Relaxed structures: Ima2 Ba2In2O5(100) on F-43m AlAs(110)

2 cells of Ba2In2O5(100) on 3 of AlAs(110), with [001] along [001]; the film is strained by −1.6% and −4.9% in the plane and +3.7% along its normal. The learned potential PET-MAD placed the film on the substrate, for up to three pairs of terminations. DFT then relaxed up to 6 Å on each side of the interface, with the rest of the substrate held and the rest of the film rigid, and the same atoms of each slab alone.

The interface (27 Al, 27 As, 24 Ba, 24 In and 60 O atoms), relaxed in r2SCAN+rVV10:
162
Lattice="0 5.6672 0 -12.0219 0 0 0 0 57.6" pbc="T T F"
As -10.022 4.08 6.74
As -6.015 4.08 6.74
As -2.008 4.08 6.74
Al -8.018 5.238 7.419
Al -4.011 5.238 7.419
Al -0.003 5.238 7.419
Al -10.018 2.849 8.862
Al -6.01 2.849 8.862
Al -2.003 2.849 8.862
As -8.015 1.425 8.975
As -4.008 1.425 8.975
As -0.001 1.425 8.975
As -10.017 4.222 10.939
As -6.01 4.222 10.939
As -2.003 4.222 10.939
Al -12.02 5.653 10.978
Al -8.013 5.653 10.978
Al -4.006 5.653 10.978
As -8.015 1.417 12.961
As -4.007 1.417 12.961
As 0 1.417 12.961
Al -10.018 2.834 12.961
Al -6.011 2.834 12.961
Al -2.004 2.834 12.961
Al -8.015 0 14.965
Al -4.007 0 14.965
Al 0 0 14.965
As -10.018 4.25 14.965
As -6.011 4.25 14.965
As -2.004 4.25 14.965
As -8.015 1.417 16.969
As -4.007 1.417 16.969
As 0 1.417 16.969
Al -10.018 2.834 16.969
Al -6.011 2.834 16.969
Al -2.004 2.834 16.969
As -6.01 4.25 18.948
Al -8.017 0.004 18.991
Al -4.001 0.004 18.984
As -10.008 4.256 18.979
As -2.007 4.259 18.961
Al -12.018 5.665 18.952
As -12.016 1.495 20.88
Al -6.009 2.786 20.905
As -8.032 1.37 21.045
As -3.983 1.379 21.023
Al -9.982 2.854 20.997
Al -2.029 2.87 20.98
Al -11.965 0.026 22.803
As -6.034 4.325 22.805
As -1.969 4.269 23.007
As -10.04 4.161 23.089
Al -8.063 0.044 23.175
Al -4.016 0.091 23.169
O -11.877 0.92 24.268
O -4.453 1.156 24.449
In -6.142 2.371 24.42
In -0.093 2.924 24.359
O -7.752 1.001 24.589
O -6.128 2.846 26.411
O -0.276 2.891 26.39
Ba -3.073 2.652 26.644
O -2.935 5.341 26.564
Ba -5.673 5.511 26.64
Ba -8.958 2.649 26.698
Ba -0.335 5.599 26.699
O -10.454 1.341 28.433
O -10.512 4.168 28.385
O -7.557 1.231 28.561
O -4.518 1.304 28.597
In -6.049 2.692 28.638
In -0.014 2.738 28.608
O -1.496 1.305 28.744
O -7.64 4.051 28.685
O -4.599 4.139 28.693
In -3.009 5.505 28.682
In -9.056 5.529 28.863
O -1.468 4.138 28.969
Ba -9.105 2.708 30.549
Ba -3.094 2.708 30.549
Ba -11.982 5.548 30.553
Ba -5.971 5.548 30.553
O -11.795 2.631 31.032
O -5.784 2.631 31.032
O -9.316 5.446 31.038
O -3.305 5.446 31.038
In -8.704 0.046 32.979
In -2.693 0.046 32.979
O -8.333 2.111 32.98
O -2.322 2.111 32.98
In -6.385 2.875 32.978
In -0.374 2.875 32.978
O -6.755 4.941 32.979
O -0.744 4.941 32.979
O -11.791 2.626 34.922
O -5.78 2.626 34.922
O -9.317 5.445 34.919
O -3.306 5.445 34.919
Ba -9.108 2.712 35.41
Ba -3.097 2.712 35.41
Ba -11.981 5.547 35.404
Ba -5.97 5.547 35.404
O -7.554 1.299 37.186
O -1.543 1.299 37.186
O -7.518 4.137 37.191
O -1.507 4.137 37.191
In -6.036 2.699 37.304
In -0.025 2.699 37.304
In -9.041 5.534 37.306
In -3.03 5.534 37.306
O -10.525 1.302 37.42
O -4.514 1.302 37.42
O -10.558 4.131 37.422
O -4.547 4.131 37.422
Ba -8.976 2.714 39.205
Ba -2.965 2.714 39.205
Ba -6.1 5.542 39.201
Ba -0.089 5.542 39.201
O -6.31 2.612 39.69
O -0.299 2.612 39.69
O -8.79 5.465 39.684
O -2.779 5.465 39.684
In -9.39 0.042 41.63
In -3.379 0.042 41.63
O -9.761 2.108 41.631
O -3.75 2.108 41.631
In -11.709 2.88 41.631
In -5.698 2.88 41.631
O -11.338 4.945 41.632
O -5.327 4.945 41.632
O -6.311 2.611 43.571
O -0.3 2.611 43.571
O -8.786 5.46 43.575
O -2.775 5.46 43.575
Ba -8.975 2.713 44.057
Ba -2.964 2.713 44.057
Ba -6.102 5.545 44.062
Ba -0.091 5.545 44.062
O -10.554 1.289 45.847
O -4.543 1.289 45.847
In -6.033 2.7 45.795
In -0.022 2.7 45.795
O -10.556 4.114 45.832
O -4.545 4.114 45.832
O -7.505 1.307 46.102
O -1.494 1.307 46.102
O -7.474 4.128 46.075
O -1.463 4.128 46.075
In -9.021 5.534 46.117
In -3.01 5.534 46.117
Ba -11.906 5.531 47.826
Ba -5.895 5.531 47.826
Ba -9.117 2.701 48.051
Ba -3.106 2.701 48.051
O -9.283 5.513 48.193
O -3.272 5.513 48.193
O -11.745 2.711 48.62
O -5.734 2.711 48.62
In -6.604 2.689 50.384
In -0.593 2.689 50.384
O -8.437 2.673 50.853
O -2.426 2.673 50.853

The strained slab of Ima2 Ba2In2O5(100) alone (24 Ba, 24 In and 60 O atoms), relaxed in r2SCAN+rVV10:
108
Lattice="0 5.6672 0 -12.0219 0 0 0 0 40.32" pbc="T T F"
O -1.629 1.538 6.568
In -0.228 2.712 7.324
In -3.156 0.631 7.511
O -10.826 3.999 7.478
O -4.819 1.538 8.05
O -2.598 5.319 9.207
O -8.837 0.132 9.397
O -0.303 2.452 9.4
Ba -9.311 2.797 9.469
Ba -11.876 5.473 9.569
Ba -6.245 5.654 9.607
Ba -2.974 2.779 9.804
O -4.54 1.339 11.423
O -4.63 4.181 11.392
O -7.582 4.014 11.5
O -10.594 4.147 11.477
In -9.03 5.566 11.488
O -10.517 1.343 11.589
In -0.056 2.683 11.633
In -3.037 5.547 11.567
O -7.413 1.204 11.805
O -1.607 1.314 11.827
In -6.041 2.719 11.84
O -1.566 4.116 11.758
Ba -9.1 2.711 13.512
Ba -3.089 2.711 13.512
Ba -11.977 5.551 13.516
Ba -5.966 5.551 13.516
O -11.791 2.634 13.995
O -5.78 2.634 13.995
O -9.311 5.449 14.002
O -3.3 5.449 14.002
In -8.699 0.05 15.942
In -2.688 0.05 15.942
O -8.328 2.114 15.943
O -2.317 2.114 15.943
In -6.38 2.878 15.942
In -0.369 2.878 15.942
O -6.75 4.945 15.942
O -0.739 4.945 15.942
O -11.787 2.63 17.886
O -5.776 2.63 17.886
O -9.312 5.448 17.882
O -3.301 5.448 17.882
Ba -9.103 2.715 18.373
Ba -3.092 2.715 18.373
Ba -11.976 5.55 18.368
Ba -5.965 5.55 18.368
O -7.549 1.302 20.149
O -1.538 1.302 20.149
O -7.513 4.14 20.154
O -1.502 4.14 20.154
In -6.031 2.702 20.267
In -0.02 2.702 20.267
In -9.037 5.537 20.27
In -3.026 5.537 20.27
O -10.52 1.305 20.383
O -4.509 1.305 20.383
O -10.553 4.134 20.386
O -4.542 4.134 20.386
Ba -8.971 2.717 22.168
Ba -2.96 2.717 22.168
Ba -6.095 5.545 22.164
Ba -0.084 5.545 22.164
O -8.785 5.468 22.647
O -2.774 5.468 22.647
O -6.305 2.616 22.654
O -0.294 2.616 22.654
In -9.386 0.045 24.594
In -3.374 0.045 24.594
O -9.756 2.111 24.595
O -3.745 2.111 24.595
In -11.704 2.883 24.594
In -5.693 2.883 24.594
O -11.334 4.948 24.595
O -5.323 4.948 24.595
O -6.306 2.614 26.534
O -0.295 2.614 26.534
O -8.781 5.463 26.538
O -2.77 5.463 26.538
Ba -8.97 2.716 27.02
Ba -2.959 2.716 27.02
Ba -6.098 5.549 27.025
Ba -0.087 5.549 27.025
O -10.549 1.292 28.811
O -4.538 1.292 28.811
In -6.028 2.703 28.759
In -0.017 2.703 28.759
O -10.552 4.117 28.795
O -4.54 4.117 28.795
O -7.47 4.131 29.038
O -1.459 4.131 29.038
O -7.5 1.31 29.066
O -1.489 1.31 29.066
In -9.016 5.537 29.08
In -3.005 5.537 29.08
Ba -11.901 5.534 30.79
Ba -5.89 5.534 30.79
Ba -9.112 2.704 31.014
Ba -3.101 2.704 31.014
O -9.278 5.517 31.156
O -3.267 5.517 31.156
O -11.741 2.715 31.583
O -5.73 2.715 31.583
In -6.599 2.692 33.348
In -0.589 2.692 33.348
O -8.432 2.676 33.816
O -2.421 2.676 33.816
